Relaxed structures: P63/mmc MnBi(10-10) on Fm-3m Cs2PbCl6(110)

3 cells of MnBi(10-10) on 1 of Cs2PbCl6(110), with [1-21-3] along [1-10]; the film is strained by −0.1% and −1.0% in the plane and +0.6% along its normal. The learned potential PET-MAD placed the film on the substrate, for up to three pairs of terminations. DFT then relaxed up to 6 Å on each side of the interface, with the rest of the substrate held and the rest of the film rigid, and the same atoms of each slab alone.

The interface (24 Bi, 30 Cl, 10 Cs, 24 Mn and 5 Pb atoms), relaxed in r2SCAN+rVV10:
93
Lattice="7.3373 0 0 0 10.3765 0 0 0 48" pbc="T T F"
Cl 5.481 -0.001 7.062
Cl 1.843 10.371 7.061
Cl 7.333 2.543 8.835
Cl 7.326 7.827 8.834
Pb 7.332 10.374 8.757
Cs 3.665 2.471 8.902
Cs 3.667 7.899 8.897
Cl 1.765 10.373 10.618
Cl 5.565 10.373 10.621
Cl 1.89 5.188 10.667
Cl 5.441 5.185 10.662
Cs 0 2.594 12.493
Cl 3.669 2.644 12.493
Pb 3.669 5.188 12.493
Cl 3.669 7.732 12.493
Cs 0 7.782 12.493
Cl 1.87 5.188 14.292
Cl 5.468 5.188 14.292
Cl 1.799 0 14.363
Cl 5.538 0 14.363
Pb 0 0 16.162
Cl 0 2.544 16.162
Cs 3.669 2.594 16.162
Cl 0 7.832 16.162
Cs 3.669 7.782 16.162
Cl 1.799 0 17.961
Cl 5.538 0 17.961
Cl 1.87 5.188 18.032
Cl 5.468 5.188 18.032
Cl 3.671 2.631 19.818
Pb 3.669 5.187 19.795
Cl 3.665 7.744 19.814
Cs 7.326 2.501 19.995
Cs 0.01 7.881 20.002
Cl 1.877 5.184 21.619
Cl 5.458 5.194 21.62
Cl 1.846 0.051 22.02
Cl 5.481 10.349 22.022
Cs 3.626 2.674 23.298
Cs 3.705 7.717 23.283
Cl 0.189 7.559 23.739
Cl 7.14 2.827 23.778
Pb 7.333 0.001 23.883
Cl 1.31 1.706 26.6
Cl 6.064 8.614 26.601
Bi 0.014 5.158 27.142
Bi 4.923 1.78 27.275
Bi 2.447 8.538 27.278
Mn 0.048 2.565 28.449
Mn 2.484 0.786 28.458
Mn 5.016 4.295 28.538
Mn 2.351 6.021 28.537
Mn 7.321 7.752 28.45
Mn 4.886 9.532 28.458
Bi 2.509 3.424 29.72
Bi 4.859 6.893 29.719
Bi 0.016 10.348 29.776
Bi 6.171 3.414 31.006
Bi 1.198 6.904 31.006
Bi 3.685 10.347 30.991
Mn 6.13 0.832 32.25
Mn 3.691 2.571 32.236
Mn 1.254 4.301 32.241
Mn 6.114 6.017 32.241
Mn 3.677 7.747 32.235
Mn 1.238 9.486 32.249
Bi 1.238 1.7 33.487
Bi 3.684 5.159 33.487
Bi 6.13 8.618 33.487
Bi 4.907 1.7 34.73
Bi 0.015 5.159 34.73
Bi 2.461 8.618 34.73
Mn 2.461 0.836 35.973
Mn 0.015 2.565 35.973
Mn 4.907 4.294 35.973
Mn 2.461 6.024 35.973
Mn 0.015 7.753 35.973
Mn 4.907 9.483 35.973
Bi 2.461 3.43 37.216
Bi 4.907 6.888 37.216
Bi 0.015 10.347 37.216
Bi 6.13 3.43 38.46
Bi 1.238 6.888 38.46
Bi 3.684 10.347 38.46
Mn 6.13 0.836 39.703
Mn 3.684 2.565 39.703
Mn 1.238 4.294 39.703
Mn 6.13 6.024 39.703
Mn 3.684 7.753 39.703
Mn 1.238 9.483 39.703
Bi 1.238 1.7 40.946
Bi 3.684 5.159 40.946
Bi 6.13 8.618 40.946

The slab of Fm-3m Cs2PbCl6(110) alone (30 Cl, 10 Cs and 5 Pb atoms), relaxed in r2SCAN+rVV10:
45
Lattice="7.3373 0 0 0 10.3765 0 0 0 32" pbc="T T F"
Cl 5.481 -0.001 6.897
Cl 1.843 10.371 6.896
Pb 7.332 10.374 8.592
Cs 3.665 2.471 8.737
Cl 7.333 2.543 8.67
Cl 7.326 7.827 8.669
Cs 3.667 7.899 8.732
Cl 1.89 5.188 10.502
Cl 5.441 5.185 10.497
Cl 1.765 10.373 10.453
Cl 5.565 10.373 10.456
Cs 0 2.594 12.328
Cl 3.669 2.644 12.328
Pb 3.669 5.188 12.328
Cl 3.669 7.732 12.328
Cs 0 7.782 12.328
Cl 1.87 5.188 14.127
Cl 5.468 5.188 14.127
Cl 1.799 0 14.198
Cl 5.538 0 14.198
Pb 0 0 15.997
Cl 0 2.544 15.997
Cs 3.669 2.594 15.997
Cl 0 7.832 15.997
Cs 3.669 7.782 15.997
Cl 1.799 0 17.796
Cl 5.538 0 17.796
Cl 1.87 5.188 17.866
Cl 5.468 5.188 17.866
Cs 0.007 2.578 19.674
Cl 3.663 2.651 19.655
Pb 3.671 5.189 19.659
Cl 3.67 7.727 19.66
Cs 0.003 7.803 19.676
Cl 5.569 0.008 21.547
Cl 1.895 5.186 21.489
Cl 5.446 5.184 21.488
Cl 1.768 10.375 21.545
Cs 3.669 2.482 23.256
Cl 0.009 2.551 23.331
Cl 7.331 7.833 23.328
Cs 3.672 7.903 23.256
Pb 0.001 0.004 23.415
Cl 5.48 0.008 25.103
Cl 1.855 10.373 25.104

The strained slab of P63/mmc MnBi(10-10) alone (24 Bi and 24 Mn atoms), relaxed in r2SCAN+rVV10:
48
Lattice="7.3373 0 0 0 10.3765 0 0 0 26.88" pbc="T T F"
Bi 4.902 1.702 6.567
Bi 0.01 5.161 6.567
Bi 2.456 8.62 6.567
Mn 2.515 0.795 7.878
Mn 7.29 2.608 7.877
Mn 4.961 4.253 7.878
Mn 2.399 6.067 7.877
Mn 0.069 7.712 7.878
Mn 4.844 9.526 7.877
Bi 2.457 3.431 9.021
Bi 4.903 6.89 9.021
Bi 0.011 10.349 9.021
Bi 6.127 3.43 10.384
Bi 1.236 6.889 10.384
Bi 3.681 10.348 10.384
Mn 6.136 0.83 11.563
Mn 3.674 2.571 11.562
Mn 1.244 4.289 11.563
Mn 6.12 6.029 11.562
Mn 3.69 7.748 11.563
Mn 1.229 9.488 11.562
Bi 1.238 1.7 12.818
Bi 3.684 5.158 12.818
Bi 6.13 8.617 12.818
Bi 4.907 1.7 14.062
Bi 0.015 5.158 14.062
Bi 2.461 8.617 14.062
Mn 2.461 0.835 15.305
Mn 0.015 2.564 15.305
Mn 4.907 4.294 15.305
Mn 2.461 6.023 15.305
Mn 0.015 7.753 15.305
Mn 4.907 9.482 15.305
Bi 2.461 3.429 16.548
Bi 4.907 6.888 16.548
Bi 0.015 10.347 16.548
Bi 6.13 3.429 17.791
Bi 1.238 6.888 17.791
Bi 3.684 10.347 17.791
Mn 6.13 0.835 19.035
Mn 3.684 2.564 19.035
Mn 1.238 4.294 19.035
Mn 6.13 6.023 19.035
Mn 3.684 7.753 19.035
Mn 1.238 9.482 19.035
Bi 1.238 1.7 20.278
Bi 3.684 5.158 20.278
Bi 6.13 8.617 20.278
